Relaxed structures from a DFT study of the reaction Br* + H* → HBr(g) (recombinative desorption) at two neighbouring atoms of a step's edge (Si-Br and Ge-H) on otherwise H-covered Si(001)-2×1 with unrebonded SB steps

They can include metastable forms and reference structures, such as a clean host or a free molecule. Learned potentials proposed many of the starting structures, and made any amorphous part.

A slab (BrGeH99Si203), relaxed in r2SCAN+rVV10 with the first 128 atoms held:
304
Lattice="15.3748 0 0 0 30.7495 0 0 0 25" pbc="T T F"
H 1.922 0.789 6
H 5.766 0.789 6
H 9.609 0.789 6
H 13.453 0.789 6
H 1.922 3.055 6
H 5.766 3.055 6
H 9.609 3.055 6
H 13.453 3.055 6
H 1.922 4.633 6
H 5.766 4.633 6
H 9.609 4.633 6
H 13.453 4.633 6
H 1.922 6.899 6
H 5.766 6.899 6
H 9.609 6.899 6
H 13.453 6.899 6
H 1.922 8.476 6
H 5.766 8.476 6
H 9.609 8.476 6
H 13.453 8.476 6
H 1.922 10.742 6
H 5.766 10.742 6
H 9.609 10.742 6
H 13.453 10.742 6
H 1.922 12.32 6
H 5.766 12.32 6
H 9.609 12.32 6
H 13.453 12.32 6
H 1.922 14.586 6
H 5.766 14.586 6
H 9.609 14.586 6
H 13.453 14.586 6
H 1.922 16.164 6
H 5.766 16.164 6
H 9.609 16.164 6
H 13.453 16.164 6
H 1.922 18.43 6
H 5.766 18.43 6
H 9.609 18.43 6
H 13.453 18.43 6
H 1.922 20.007 6
H 5.766 20.007 6
H 9.609 20.007 6
H 13.453 20.007 6
H 1.922 22.273 6
H 5.766 22.273 6
H 9.609 22.273 6
H 13.453 22.273 6
H 1.922 23.851 6
H 5.766 23.851 6
H 9.609 23.851 6
H 13.453 23.851 6
H 1.922 26.117 6
H 5.766 26.117 6
H 9.609 26.117 6
H 13.453 26.117 6
H 1.922 27.695 6
H 5.766 27.695 6
H 9.609 27.695 6
H 13.453 27.695 6
H 1.922 29.961 6
H 5.766 29.961 6
H 9.609 29.961 6
H 13.453 29.961 6
Si 1.922 1.922 6.968
Si 5.766 1.922 6.968
Si 9.609 1.922 6.968
Si 13.453 1.922 6.968
Si 1.922 5.766 6.968
Si 5.766 5.766 6.968
Si 9.609 5.766 6.968
Si 13.453 5.766 6.968
Si 1.922 9.609 6.968
Si 5.766 9.609 6.968
Si 9.609 9.609 6.968
Si 13.453 9.609 6.968
Si 1.922 13.453 6.968
Si 5.766 13.453 6.968
Si 9.609 13.453 6.968
Si 13.453 13.453 6.968
Si 1.922 17.297 6.968
Si 5.766 17.297 6.968
Si 9.609 17.297 6.968
Si 13.453 17.297 6.968
Si 1.922 21.14 6.968
Si 5.766 21.14 6.968
Si 9.609 21.14 6.968
Si 13.453 21.14 6.968
Si 1.922 24.984 6.968
Si 5.766 24.984 6.968
Si 9.609 24.984 6.968
Si 13.453 24.984 6.968
Si 1.922 28.828 6.968
Si 5.766 28.828 6.968
Si 9.609 28.828 6.968
Si 13.453 28.828 6.968
Si 0 1.922 8.327
Si 3.844 1.922 8.327
Si 7.687 1.922 8.327
Si 11.531 1.922 8.327
Si 0 5.766 8.327
Si 3.844 5.766 8.327
Si 7.687 5.766 8.327
Si 11.531 5.766 8.327
Si 0 9.609 8.327
Si 3.844 9.609 8.327
Si 7.687 9.609 8.327
Si 11.531 9.609 8.327
Si 0 13.453 8.327
Si 3.844 13.453 8.327
Si 7.687 13.453 8.327
Si 11.531 13.453 8.327
Si 0 17.297 8.327
Si 3.844 17.297 8.327
Si 7.687 17.297 8.327
Si 11.531 17.297 8.327
Si 0 21.14 8.327
Si 3.844 21.14 8.327
Si 7.687 21.14 8.327
Si 11.531 21.14 8.327
Si 0 24.984 8.327
Si 3.844 24.984 8.327
Si 7.687 24.984 8.327
Si 11.531 24.984 8.327
Si 0 28.828 8.327
Si 3.844 28.828 8.327
Si 7.687 28.828 8.327
Si 11.531 28.828 8.327
Si 0 0.002 9.624
Si 3.843 0.001 9.624
Si 7.688 0.001 9.624
Si 11.531 0.001 9.624
Si 0 7.686 9.625
Si 3.844 7.686 9.624
Si 7.687 7.685 9.626
Si 11.53 7.686 9.624
Si 0.001 3.843 9.744
Si 3.838 3.84 9.739
Si 7.688 3.841 9.742
Si 11.535 3.84 9.739
Si 3.867 11.511 9.722
Si 7.67 11.512 9.719
Si 11.541 11.512 9.725
Si 15.359 11.513 9.716
Si 3.861 15.373 9.684
Si 7.668 15.373 9.686
Si 11.551 15.371 9.689
Si 15.355 15.372 9.687
Si 3.875 19.22 9.68
Si 7.654 19.22 9.681
Si 11.568 19.22 9.68
Si 15.34 19.219 9.682
Si 3.863 23.066 9.686
Si 7.667 23.066 9.685
Si 11.553 23.066 9.685
Si 15.356 23.066 9.686
Si 3.86 26.924 9.714
Si 7.67 26.924 9.713
Si 11.549 26.924 9.713
Si 15.358 26.924 9.713
Si 1.922 0.02 10.932
Si 5.765 0.003 10.932
Si 9.609 0.017 10.931
Si 13.453 0.006 10.932
Si 1.922 7.665 10.932
Si 5.765 7.677 10.935
Si 9.61 7.661 10.934
Si 13.452 7.68 10.933
Si 9.612 19.227 10.949
Si 1.922 15.328 10.996
Si 9.607 15.331 11
Si 1.921 19.22 10.954
Si 1.922 23.11 10.994
Si 9.61 23.115 10.99
Si 9.61 26.997 11.049
Si 5.758 3.83 11.137
Si 9.617 3.829 11.14
Si 13.454 3.842 11.149
Si 1.925 11.44 11.056
Si 9.598 11.428 11.072
Si 13.453 11.515 11.144
Si 5.764 15.396 11.095
Si 13.454 15.387 11.103
Si 5.763 19.228 11.12
Si 13.453 19.221 11.126
Si 5.765 23.057 11.098
Si 13.454 23.054 11.098
Si 5.765 26.921 11.138
Si 13.454 26.921 11.138
Si 1.922 26.994 11.052
Si 1.921 3.842 11.152
Si 5.775 11.506 11.158
Si 1.93 13.382 12.336
Si 9.598 13.379 12.34
Si 1.921 17.288 12.268
Si 9.613 17.3 12.265
Si 1.922 21.152 12.268
Si 9.611 21.16 12.265
Si 1.922 25.056 12.334
Si 9.611 25.06 12.33
Si 1.922 1.83 12.416
Si 5.764 1.821 12.409
Si 9.611 1.827 12.414
Si 13.453 1.825 12.411
Si 5.754 5.839 12.39
Si 9.621 5.833 12.396
Si 1.921 5.853 12.414
Si 13.454 5.859 12.409
Si 1.924 9.483 12.403
Si 5.775 9.483 12.432
Si 9.599 9.466 12.424
Si 13.451 9.498 12.412
Si 1.922 28.949 12.399
Si 5.765 28.934 12.408
Si 9.609 28.948 12.4
Si 13.453 28.935 12.407
Si 5.752 13.49 12.492
Si 13.472 13.48 12.494
Si 5.759 17.309 12.515
Si 13.453 17.298 12.525
Si 13.454 21.147 12.521
Si 5.764 21.151 12.52
Si 5.765 24.961 12.495
Si 13.455 24.959 12.494
Si -0.001 1.21 13.629
Si 3.844 1.209 13.628
Si 7.687 1.211 13.626
Si 11.532 1.209 13.628
Si 7.686 6.405 13.593
Si -0.001 6.473 13.628
Si 3.846 6.465 13.626
Si 11.53 6.464 13.626
Si 7.687 8.798 13.635
Si 0.001 8.885 13.625
Si 3.843 8.877 13.631
Si 11.531 8.877 13.632
Si 0.001 29.548 13.624
Si 3.843 29.547 13.624
Si 7.688 29.548 13.623
Si 11.531 29.547 13.624
Si 7.746 13.611 13.749
Si 7.794 17.368 13.743
Si 0.082 13.481 13.771
Si 3.773 13.483 13.779
Ge 11.466 13.482 13.816
Si 0.112 17.3 13.763
Si 3.732 17.302 13.762
Si 11.42 17.317 13.765
Si 0.111 21.143 13.761
Si 3.733 21.144 13.761
Si 7.798 21.176 13.756
Si 11.421 21.157 13.759
Si 0.072 24.96 13.768
Si 3.773 24.96 13.768
Si 7.759 24.98 13.764
Si 11.462 24.969 13.764
H 0.096 12.265 14.643
H 3.761 12.263 14.645
H 0.088 26.177 14.639
H 3.755 26.178 14.639
H 7.776 26.207 14.62
H 11.445 26.19 14.629
H 11.455 12.23 14.709
H 3.848 1.738 15.024
H 7.684 1.74 15.022
H 11.533 1.738 15.024
H 15.371 1.738 15.025
H 3.851 5.929 15.019
H 7.683 5.872 14.988
H 11.531 5.928 15.02
H 15.372 5.943 15.023
H 0.008 9.414 15.021
H 3.831 9.401 15.029
H 11.528 9.401 15.029
Si 0.719 15.391 14.998
Si 3.13 15.394 15.001
Si 10.797 15.438 15.031
Si 8.394 15.489 14.993
Si 0.718 19.222 14.98
Si 3.126 19.223 14.98
Si 10.812 19.242 14.978
Si 8.406 19.268 14.977
Si 0.716 23.053 14.996
Si 3.127 23.053 14.996
Si 8.405 23.08 14.996
Si 10.816 23.067 14.995
H 0.008 29.017 15.019
H 3.835 29.017 15.019
H 7.695 29.02 15.019
H 11.524 29.017 15.019
H 7.695 9.178 15.07
Br 7.733 11.966 15.296
H 0.181 15.407 16.39
H 3.667 15.415 16.393
H 7.808 15.445 16.363
H 11.319 15.468 16.428
H 0.182 19.222 16.373
H 3.663 19.222 16.372
H 7.862 19.245 16.367
H 11.348 19.238 16.372
H 0.18 23.033 16.389
H 3.664 23.033 16.389
H 7.867 23.049 16.387
H 11.353 23.044 16.388

A slab (GeH98Si203), relaxed in r2SCAN+rVV10 with the first 128 atoms held:
302
Lattice="15.3748 0 0 0 30.7495 0 0 0 25" pbc="T T F"
H 1.922 0.789 6
H 5.766 0.789 6
H 9.609 0.789 6
H 13.453 0.789 6
H 1.922 3.055 6
H 5.766 3.055 6
H 9.609 3.055 6
H 13.453 3.055 6
H 1.922 4.633 6
H 5.766 4.633 6
H 9.609 4.633 6
H 13.453 4.633 6
H 1.922 6.899 6
H 5.766 6.899 6
H 9.609 6.899 6
H 13.453 6.899 6
H 1.922 8.476 6
H 5.766 8.476 6
H 9.609 8.476 6
H 13.453 8.476 6
H 1.922 10.742 6
H 5.766 10.742 6
H 9.609 10.742 6
H 13.453 10.742 6
H 1.922 12.32 6
H 5.766 12.32 6
H 9.609 12.32 6
H 13.453 12.32 6
H 1.922 14.586 6
H 5.766 14.586 6
H 9.609 14.586 6
H 13.453 14.586 6
H 1.922 16.164 6
H 5.766 16.164 6
H 9.609 16.164 6
H 13.453 16.164 6
H 1.922 18.43 6
H 5.766 18.43 6
H 9.609 18.43 6
H 13.453 18.43 6
H 1.922 20.007 6
H 5.766 20.007 6
H 9.609 20.007 6
H 13.453 20.007 6
H 1.922 22.273 6
H 5.766 22.273 6
H 9.609 22.273 6
H 13.453 22.273 6
H 1.922 23.851 6
H 5.766 23.851 6
H 9.609 23.851 6
H 13.453 23.851 6
H 1.922 26.117 6
H 5.766 26.117 6
H 9.609 26.117 6
H 13.453 26.117 6
H 1.922 27.695 6
H 5.766 27.695 6
H 9.609 27.695 6
H 13.453 27.695 6
H 1.922 29.961 6
H 5.766 29.961 6
H 9.609 29.961 6
H 13.453 29.961 6
Si 1.922 1.922 6.968
Si 5.766 1.922 6.968
Si 9.609 1.922 6.968
Si 13.453 1.922 6.968
Si 1.922 5.766 6.968
Si 5.766 5.766 6.968
Si 9.609 5.766 6.968
Si 13.453 5.766 6.968
Si 1.922 9.609 6.968
Si 5.766 9.609 6.968
Si 9.609 9.609 6.968
Si 13.453 9.609 6.968
Si 1.922 13.453 6.968
Si 5.766 13.453 6.968
Si 9.609 13.453 6.968
Si 13.453 13.453 6.968
Si 1.922 17.297 6.968
Si 5.766 17.297 6.968
Si 9.609 17.297 6.968
Si 13.453 17.297 6.968
Si 1.922 21.14 6.968
Si 5.766 21.14 6.968
Si 9.609 21.14 6.968
Si 13.453 21.14 6.968
Si 1.922 24.984 6.968
Si 5.766 24.984 6.968
Si 9.609 24.984 6.968
Si 13.453 24.984 6.968
Si 1.922 28.828 6.968
Si 5.766 28.828 6.968
Si 9.609 28.828 6.968
Si 13.453 28.828 6.968
Si 0 1.922 8.327
Si 3.844 1.922 8.327
Si 7.687 1.922 8.327
Si 11.531 1.922 8.327
Si 0 5.766 8.327
Si 3.844 5.766 8.327
Si 7.687 5.766 8.327
Si 11.531 5.766 8.327
Si 0 9.609 8.327
Si 3.844 9.609 8.327
Si 7.687 9.609 8.327
Si 11.531 9.609 8.327
Si 0 13.453 8.327
Si 3.844 13.453 8.327
Si 7.687 13.453 8.327
Si 11.531 13.453 8.327
Si 0 17.297 8.327
Si 3.844 17.297 8.327
Si 7.687 17.297 8.327
Si 11.531 17.297 8.327
Si 0 21.14 8.327
Si 3.844 21.14 8.327
Si 7.687 21.14 8.327
Si 11.531 21.14 8.327
Si 0 24.984 8.327
Si 3.844 24.984 8.327
Si 7.687 24.984 8.327
Si 11.531 24.984 8.327
Si 0 28.828 8.327
Si 3.844 28.828 8.327
Si 7.687 28.828 8.327
Si 11.531 28.828 8.327
Si 0 0.002 9.624
Si 3.844 0.002 9.625
Si 7.688 0.002 9.625
Si 11.531 0.002 9.624
Si 3.842 7.686 9.624
Si 7.69 7.686 9.625
Si 11.535 7.686 9.624
Si 15.373 7.686 9.624
Si 0 3.844 9.745
Si 3.843 3.844 9.747
Si 7.689 3.844 9.746
Si 11.53 3.844 9.746
Si 3.851 11.512 9.709
Si 7.679 11.517 9.707
Si 11.564 11.51 9.713
Si 15.35 11.515 9.717
Si 3.845 15.371 9.682
Si 7.675 15.367 9.689
Si 11.558 15.364 9.704
Si 15.341 15.372 9.687
Si 3.873 19.219 9.681
Si 7.655 19.218 9.684
Si 11.571 19.219 9.68
Si 15.338 19.219 9.681
Si 3.864 23.066 9.687
Si 7.668 23.065 9.687
Si 11.553 23.066 9.686
Si 15.355 23.066 9.686
Si 3.861 26.924 9.714
Si 7.671 26.924 9.715
Si 11.549 26.924 9.714
Si 15.358 26.924 9.714
Si 1.922 0.022 10.932
Si 5.766 0.008 10.932
Si 9.61 0.022 10.932
Si 13.453 0.008 10.933
Si 1.92 7.668 10.932
Si 5.766 7.678 10.928
Si 9.613 7.666 10.931
Si 13.453 7.688 10.937
Si 9.615 19.225 10.949
Si 9.617 11.44 11.035
Si 1.91 15.329 10.996
Si 9.595 15.325 11.03
Si 1.919 19.22 10.953
Si 1.921 23.111 10.994
Si 9.611 23.112 10.994
Si 1.918 11.445 11.052
Si 5.766 11.494 11.113
Si 5.766 15.414 11.08
Si 13.454 15.363 11.124
Si 5.762 19.227 11.12
Si 13.454 19.216 11.128
Si 5.766 23.054 11.099
Si 13.454 23.052 11.1
Si 5.765 26.921 11.14
Si 13.453 26.921 11.14
Si 1.922 26.995 11.052
Si 9.61 26.996 11.051
Si 1.922 3.845 11.154
Si 5.767 3.846 11.153
Si 9.609 3.846 11.156
Si 13.453 3.847 11.152
Si 13.458 11.547 11.159
Si 1.915 13.384 12.335
Si 1.915 17.289 12.268
Si 9.625 17.3 12.274
Si 1.921 21.152 12.267
Si 9.614 21.153 12.268
Si 1.922 25.056 12.334
Si 9.611 25.057 12.333
Si 1.922 1.832 12.416
Si 5.766 1.827 12.412
Si 9.609 1.832 12.416
Si 13.453 1.827 12.411
Si 1.92 5.859 12.417
Si 5.767 5.866 12.414
Si 9.613 5.86 12.418
Si 13.452 5.866 12.411
Si 1.918 9.489 12.399
Si 5.763 9.497 12.405
Si 9.623 9.491 12.391
Si 13.451 9.516 12.406
Si 9.792 13.313 12.396
Si 5.766 28.936 12.408
Si 13.453 28.936 12.407
Si 1.922 28.951 12.399
Si 9.61 28.951 12.399
Si 5.72 13.459 12.455
Si 5.758 17.308 12.524
Si 13.446 17.29 12.52
Si 5.765 21.147 12.523
Si 13.453 21.143 12.52
Si 5.766 24.959 12.496
Si 13.454 24.957 12.494
Si 13.383 13.485 12.552
Si 7.813 13.827 13.41
Si -0.001 1.211 13.628
Si 3.844 1.211 13.628
Si 7.687 1.21 13.629
Si 11.532 1.211 13.628
Si 3.844 6.479 13.628
Si 7.69 6.49 13.627
Si 11.535 6.485 13.63
Si 15.373 6.482 13.629
Si 3.84 8.891 13.622
Si 7.697 8.905 13.612
Si 11.536 8.899 13.629
Si 15.37 8.894 13.623
Si 0 29.549 13.624
Si 3.843 29.549 13.624
Si 7.688 29.548 13.624
Si 11.531 29.549 13.624
Si 7.799 17.352 13.741
Si 0.05 13.478 13.751
Si 3.761 13.495 13.781
Si 0.104 17.297 13.762
Si 3.726 17.305 13.761
Si 11.425 17.269 13.779
Si 0.11 21.141 13.761
Si 3.731 21.143 13.761
Si 11.423 21.137 13.763
Si 7.8 21.154 13.757
Si 0.071 24.959 13.768
Si 3.773 24.96 13.768
Si 7.76 24.965 13.767
Si 11.462 24.959 13.768
Ge 11.508 13.115 14.085
H 0.099 12.271 14.638
H 3.78 12.269 14.637
H 0.088 26.176 14.639
H 3.756 26.177 14.639
H 7.776 26.185 14.635
H 11.445 26.177 14.639
H 3.847 1.738 15.025
H 7.684 1.738 15.026
H 11.534 1.738 15.025
H 15.372 1.739 15.025
H 11.535 5.947 15.024
H 3.848 5.954 15.026
H 7.685 5.973 15.028
H 15.372 5.952 15.025
H 0.011 9.421 15.019
H 3.84 9.424 15.016
H 7.698 9.445 15.005
H 11.517 9.424 15.024
Si 10.868 15.309 14.965
Si 0.707 15.379 14.987
Si 3.119 15.402 15.004
Si 8.463 15.437 14.958
Si 0.715 19.219 14.978
Si 3.122 19.225 14.98
Si 8.418 19.248 14.991
Si 10.826 19.209 14.977
Si 0.715 23.051 14.995
Si 3.126 23.053 14.996
Si 8.407 23.061 14.996
Si 10.818 23.051 14.995
H 0.008 29.019 15.019
H 3.836 29.019 15.019
H 7.695 29.018 15.019
H 11.523 29.019 15.019
H 7.751 15.307 16.262
H 0.181 15.405 16.384
H 3.663 15.416 16.394
H 11.277 15.481 16.394
H 0.181 19.223 16.372
H 3.663 19.221 16.372
H 7.868 19.237 16.379
H 11.352 19.226 16.374
H 0.18 23.033 16.388
H 3.663 23.033 16.389
H 7.868 23.035 16.387
H 11.352 23.035 16.388

A slab (GeH98Si203), relaxed in r2SCAN+rVV10 with the first 128 atoms held:
302
Lattice="15.3748 0 0 0 30.7495 0 0 0 25" pbc="T T F"
H 1.922 0.789 6
H 5.766 0.789 6
H 9.609 0.789 6
H 13.453 0.789 6
H 1.922 3.055 6
H 5.766 3.055 6
H 9.609 3.055 6
H 13.453 3.055 6
H 1.922 4.633 6
H 5.766 4.633 6
H 9.609 4.633 6
H 13.453 4.633 6
H 1.922 6.899 6
H 5.766 6.899 6
H 9.609 6.899 6
H 13.453 6.899 6
H 1.922 8.476 6
H 5.766 8.476 6
H 9.609 8.476 6
H 13.453 8.476 6
H 1.922 10.742 6
H 5.766 10.742 6
H 9.609 10.742 6
H 13.453 10.742 6
H 1.922 12.32 6
H 5.766 12.32 6
H 9.609 12.32 6
H 13.453 12.32 6
H 1.922 14.586 6
H 5.766 14.586 6
H 9.609 14.586 6
H 13.453 14.586 6
H 1.922 16.164 6
H 5.766 16.164 6
H 9.609 16.164 6
H 13.453 16.164 6
H 1.922 18.43 6
H 5.766 18.43 6
H 9.609 18.43 6
H 13.453 18.43 6
H 1.922 20.007 6
H 5.766 20.007 6
H 9.609 20.007 6
H 13.453 20.007 6
H 1.922 22.273 6
H 5.766 22.273 6
H 9.609 22.273 6
H 13.453 22.273 6
H 1.922 23.851 6
H 5.766 23.851 6
H 9.609 23.851 6
H 13.453 23.851 6
H 1.922 26.117 6
H 5.766 26.117 6
H 9.609 26.117 6
H 13.453 26.117 6
H 1.922 27.695 6
H 5.766 27.695 6
H 9.609 27.695 6
H 13.453 27.695 6
H 1.922 29.961 6
H 5.766 29.961 6
H 9.609 29.961 6
H 13.453 29.961 6
Si 1.922 1.922 6.968
Si 5.766 1.922 6.968
Si 9.609 1.922 6.968
Si 13.453 1.922 6.968
Si 1.922 5.766 6.968
Si 5.766 5.766 6.968
Si 9.609 5.766 6.968
Si 13.453 5.766 6.968
Si 1.922 9.609 6.968
Si 5.766 9.609 6.968
Si 9.609 9.609 6.968
Si 13.453 9.609 6.968
Si 1.922 13.453 6.968
Si 5.766 13.453 6.968
Si 9.609 13.453 6.968
Si 13.453 13.453 6.968
Si 1.922 17.297 6.968
Si 5.766 17.297 6.968
Si 9.609 17.297 6.968
Si 13.453 17.297 6.968
Si 1.922 21.14 6.968
Si 5.766 21.14 6.968
Si 9.609 21.14 6.968
Si 13.453 21.14 6.968
Si 1.922 24.984 6.968
Si 5.766 24.984 6.968
Si 9.609 24.984 6.968
Si 13.453 24.984 6.968
Si 1.922 28.828 6.968
Si 5.766 28.828 6.968
Si 9.609 28.828 6.968
Si 13.453 28.828 6.968
Si 0 1.922 8.327
Si 3.844 1.922 8.327
Si 7.687 1.922 8.327
Si 11.531 1.922 8.327
Si 0 5.766 8.327
Si 3.844 5.766 8.327
Si 7.687 5.766 8.327
Si 11.531 5.766 8.327
Si 0 9.609 8.327
Si 3.844 9.609 8.327
Si 7.687 9.609 8.327
Si 11.531 9.609 8.327
Si 0 13.453 8.327
Si 3.844 13.453 8.327
Si 7.687 13.453 8.327
Si 11.531 13.453 8.327
Si 0 17.297 8.327
Si 3.844 17.297 8.327
Si 7.687 17.297 8.327
Si 11.531 17.297 8.327
Si 0 21.14 8.327
Si 3.844 21.14 8.327
Si 7.687 21.14 8.327
Si 11.531 21.14 8.327
Si 0 24.984 8.327
Si 3.844 24.984 8.327
Si 7.687 24.984 8.327
Si 11.531 24.984 8.327
Si 0 28.828 8.327
Si 3.844 28.828 8.327
Si 7.687 28.828 8.327
Si 11.531 28.828 8.327
Si 0 0.002 9.625
Si 3.844 0.002 9.624
Si 7.687 0.002 9.624
Si 11.531 0.002 9.625
Si 0.002 7.686 9.624
Si 3.847 7.686 9.625
Si 7.684 7.686 9.624
Si 11.528 7.686 9.625
Si 0 3.844 9.747
Si 3.843 3.844 9.745
Si 7.688 3.844 9.746
Si 11.53 3.844 9.746
Si 3.873 11.515 9.718
Si 7.655 11.509 9.711
Si 11.538 11.519 9.712
Si 15.372 11.511 9.707
Si 0 15.372 9.681
Si 3.878 15.372 9.685
Si 7.663 15.365 9.702
Si 11.546 15.367 9.689
Si 3.877 19.219 9.68
Si 7.647 19.219 9.68
Si 11.562 19.217 9.685
Si 15.341 19.218 9.683
Si 3.863 23.066 9.686
Si 7.665 23.066 9.686
Si 11.549 23.065 9.687
Si 15.354 23.066 9.687
Si 3.86 26.924 9.714
Si 7.67 26.924 9.714
Si 11.548 26.924 9.715
Si 15.358 26.924 9.714
Si 1.922 0.022 10.932
Si 5.765 0.008 10.933
Si 9.609 0.021 10.932
Si 13.453 0.007 10.932
Si 1.924 7.668 10.932
Si 5.766 7.689 10.937
Si 9.605 7.666 10.932
Si 13.453 7.677 10.928
Si 9.595 11.438 11.04
Si 1.936 15.329 10.995
Si 9.625 15.324 11.028
Si 1.922 19.22 10.953
Si 9.602 19.223 10.951
Si 1.921 23.11 10.994
Si 9.607 23.111 10.994
Si 1.93 11.444 11.052
Si 13.458 11.49 11.11
Si 5.765 15.366 11.119
Si 13.457 15.413 11.08
Si 5.761 19.219 11.124
Si 13.452 19.221 11.125
Si 5.764 23.053 11.1
Si 13.452 23.052 11.1
Si 5.765 26.921 11.14
Si 13.453 26.92 11.14
Si 1.922 26.995 11.052
Si 9.608 26.995 11.051
Si 1.922 3.845 11.154
Si 5.765 3.847 11.152
Si 9.61 3.845 11.156
Si 13.452 3.845 11.153
Si 5.766 11.546 11.162
Si 1.947 13.384 12.334
Si 1.925 17.289 12.267
Si 9.588 17.296 12.275
Si 1.921 21.152 12.267
Si 9.603 21.152 12.268
Si 1.921 25.056 12.334
Si 9.606 25.057 12.334
Si 1.922 1.832 12.416
Si 5.765 1.827 12.411
Si 9.609 1.832 12.416
Si 13.452 1.826 12.412
Si 1.924 5.858 12.417
Si 5.767 5.865 12.411
Si 9.605 5.859 12.418
Si 13.452 5.865 12.414
Si 1.927 9.488 12.399
Si 5.769 9.515 12.409
Si 9.594 9.489 12.394
Si 13.456 9.496 12.404
Si 9.389 13.316 12.392
Si 13.532 13.456 12.44
Si 5.765 28.936 12.407
Si 13.453 28.935 12.408
Si 1.922 28.95 12.399
Si 9.609 28.95 12.399
Si 5.767 17.295 12.513
Si 13.453 17.3 12.532
Si 5.763 21.144 12.519
Si 13.451 21.145 12.525
Si 5.764 24.958 12.495
Si 13.452 24.957 12.496
Si 5.852 13.491 12.551
Ge 11.415 13.786 13.456
Si -0.001 1.211 13.629
Si 3.845 1.211 13.628
Si 7.686 1.211 13.628
Si 11.531 1.21 13.629
Si 0.001 6.478 13.628
Si 3.847 6.481 13.629
Si 7.684 6.483 13.632
Si 11.528 6.489 13.627
Si 0.005 8.89 13.622
Si 3.849 8.893 13.624
Si 7.683 8.897 13.634
Si 11.523 8.905 13.612
Si 0 29.549 13.624
Si 3.843 29.549 13.624
Si 7.687 29.549 13.624
Si 11.53 29.548 13.624
Si 0.103 13.49 13.78
Si 3.809 13.479 13.755
Si 0.116 17.301 13.764
Si 3.738 17.299 13.758
Si 7.782 17.27 13.774
Si 11.407 17.344 13.75
Si 0.11 21.142 13.762
Si 3.732 21.141 13.76
Si 7.792 21.136 13.763
Si 11.415 21.153 13.759
Si 0.07 24.959 13.768
Si 3.771 24.959 13.768
Si 7.755 24.959 13.768
Si 11.458 24.965 13.767
Si 7.707 13.18 14.009
H 0.083 12.262 14.633
H 3.758 12.272 14.639
H 0.086 26.176 14.639
H 3.754 26.176 14.639
H 7.773 26.176 14.639
H 11.442 26.184 14.635
Si 8.311 15.291 14.942
H 3.847 1.739 15.025
H 7.684 1.739 15.025
H 11.534 1.738 15.026
H 15.371 1.738 15.025
H 7.683 5.941 15.023
H 3.846 5.951 15.025
H 11.534 5.974 15.028
H 15.371 5.953 15.026
H 0.004 9.423 15.016
H 3.831 9.42 15.02
H 7.702 9.42 15.029
H 11.523 9.445 15.005
Si 0.733 15.399 15.005
Si 3.145 15.381 14.987
Si 10.714 15.452 14.991
Si 0.72 19.223 14.98
Si 3.128 19.218 14.977
Si 8.386 19.207 14.976
Si 10.794 19.248 14.992
Si 0.716 23.052 14.997
Si 3.127 23.051 14.995
Si 8.398 23.05 14.995
Si 10.809 23.06 14.996
H 0.008 29.019 15.019
H 3.836 29.019 15.019
H 7.695 29.019 15.019
H 11.523 29.018 15.019
H 11.396 15.34 16.313
H 0.188 15.407 16.394
H 3.672 15.41 16.383
H 7.867 15.441 16.363
H 0.181 19.22 16.373
H 3.662 19.221 16.371
H 7.859 19.226 16.373
H 11.341 19.236 16.38
H 0.179 23.032 16.389
H 3.663 23.032 16.388
H 7.864 23.034 16.388
H 11.347 23.035 16.388
